Relaxed structures: Fm-3m SrF2(111) on Fm-3m K2PdCl6(111)

3 cells of SrF2(111) on 1 of K2PdCl6(111), with [11-2] along [10-1]; the film is strained by −3.8% and −3.8% in the plane and +3.7% along its normal. The learned potential PET-MAD placed the film on the substrate, for up to three pairs of terminations. DFT then relaxed up to 6 Å on each side of the interface, with the rest of the substrate held and the rest of the film rigid, and the same atoms of each slab alone.

The interface (24 Cl, 36 F, 8 K, 4 Pd and 18 Sr atoms), relaxed in r2SCAN+rVV10:
90
Lattice="6.8025 0 0 -3.4013 5.8911 0 0 0 56" pbc="T T F"
Cl 1.654 0.953 7.545
Cl 5.155 0.95 7.548
Cl 3.404 3.986 7.544
K 0.006 3.923 7.751
Pd -3.395 5.889 8.871
Cl 0.002 1.878 10.24
Cl -1.766 4.949 10.241
Cl 1.779 4.946 10.238
K 3.406 1.963 10.323
K 0 0 13.106
Cl 3.401 0.068 13.154
Cl 1.76 2.912 13.154
Cl 5.043 2.912 13.154
Pd 3.401 1.964 14.494
Cl 1.76 1.016 15.835
Cl 5.043 1.016 15.835
Cl 3.401 3.859 15.835
K 0 3.927 15.883
Cl 0 2.032 18.708
K 3.401 1.964 18.66
Cl -1.642 4.875 18.708
Cl 1.642 4.875 18.708
Pd 0 3.927 20.048
K 0 0 21.437
Cl -1.642 2.98 21.389
Cl 1.642 2.98 21.389
Cl 0 5.823 21.389
K 0.001 3.925 24.236
Cl 5.152 0.885 24.279
Cl 1.597 0.985 24.275
Cl 3.459 4.013 24.275
Pd -3.398 5.888 25.662
K 3.403 1.96 26.683
Cl -0.054 1.915 26.975
Cl 1.771 4.876 26.973
Cl -1.706 4.975 26.97
F 3.408 1.952 29.232
F 0.008 3.915 29.376
F -3.393 5.878 29.532
Sr -1.109 1.95 30.252
Sr 2.267 3.93 30.254
Sr -1.135 5.864 30.253
F 4.515 0.008 31.17
F 1.173 1.964 31.17
F 4.539 3.88 31.17
F -1.116 1.947 32.779
F 2.273 3.924 32.779
F -1.133 5.871 32.779
Sr 1.144 1.951 33.688
Sr 4.542 3.912 33.688
Sr 1.14 5.88 33.688
F 3.409 1.95 34.593
F 0.008 3.914 34.593
F -3.394 5.878 34.593
F 1.142 1.952 36.24
F -2.259 3.916 36.24
F 1.142 5.879 36.24
Sr 3.41 1.952 37.146
Sr 0.009 3.915 37.146
Sr -3.392 5.879 37.146
F -1.126 1.95 38.052
F 2.275 3.914 38.052
F -1.126 5.878 38.052
F 3.41 1.952 39.698
F 0.009 3.916 39.698
F -3.393 5.879 39.698
Sr -1.125 1.952 40.604
Sr 2.276 3.915 40.604
Sr -1.125 5.879 40.604
F 1.141 1.95 41.51
F -2.26 3.914 41.51
F 1.142 5.878 41.51
F -1.125 1.952 43.156
F 2.276 3.916 43.156
F -1.125 5.879 43.156
Sr 1.142 1.952 44.066
Sr -2.26 3.916 44.066
Sr 1.142 5.879 44.066
F 3.41 1.951 44.975
F 0.009 3.915 44.975
F -3.393 5.879 44.975
F 1.144 1.949 46.589
F -2.257 3.913 46.589
F 1.144 5.877 46.589
Sr 3.411 1.949 47.506
Sr 0.01 3.912 47.506
Sr -3.392 5.876 47.506
F -1.124 1.949 48.417
F 2.278 3.913 48.417
F -1.124 5.877 48.417

The strained slab of Fm-3m SrF2(111) alone (36 F and 18 Sr atoms), relaxed in r2SCAN+rVV10:
54
Lattice="6.8025 0 0 -3.4013 5.8911 0 0 0 33.6" pbc="T T F"
F 3.412 1.946 7.277
F 0.01 3.91 7.276
F -3.391 5.874 7.277
Sr -1.124 1.947 8.175
Sr 2.278 3.91 8.175
Sr -1.124 5.874 8.175
F 1.144 1.946 9.092
F -2.257 3.91 9.092
F 1.144 5.874 9.092
F 5.678 1.946 10.698
F 2.277 3.91 10.698
F -1.125 5.873 10.698
Sr 1.143 1.946 11.614
Sr 4.544 3.909 11.615
Sr 1.143 5.873 11.615
F 3.41 1.946 12.518
F 0.009 3.909 12.518
F 3.41 5.873 12.518
F 1.143 1.947 14.164
F -2.258 3.911 14.164
F 1.143 5.875 14.164
Sr 3.411 1.947 15.07
Sr 0.01 3.911 15.07
Sr -3.391 5.875 15.07
F 5.678 1.946 15.976
F 2.276 3.909 15.976
F -1.125 5.873 15.976
F 3.411 1.947 17.622
F 0.01 3.911 17.622
F -3.392 5.875 17.622
Sr -1.124 1.947 18.528
Sr 2.277 3.911 18.528
Sr -1.124 5.875 18.528
F 1.143 1.946 19.434
F 4.544 3.909 19.434
F 1.143 5.873 19.434
F -1.124 1.947 21.08
F 2.277 3.911 21.08
F -1.124 5.875 21.08
Sr 1.143 1.947 21.989
Sr -2.259 3.911 21.989
Sr 1.143 5.875 21.989
F 3.411 1.947 22.899
F 0.01 3.91 22.899
F -3.391 5.874 22.899
F 1.146 1.945 24.513
F -2.256 3.909 24.513
F 1.146 5.872 24.513
Sr 3.412 1.944 25.431
Sr 0.011 3.908 25.431
Sr -3.391 5.872 25.431
F -1.122 1.944 26.341
F 2.279 3.908 26.341
F -1.122 5.872 26.341
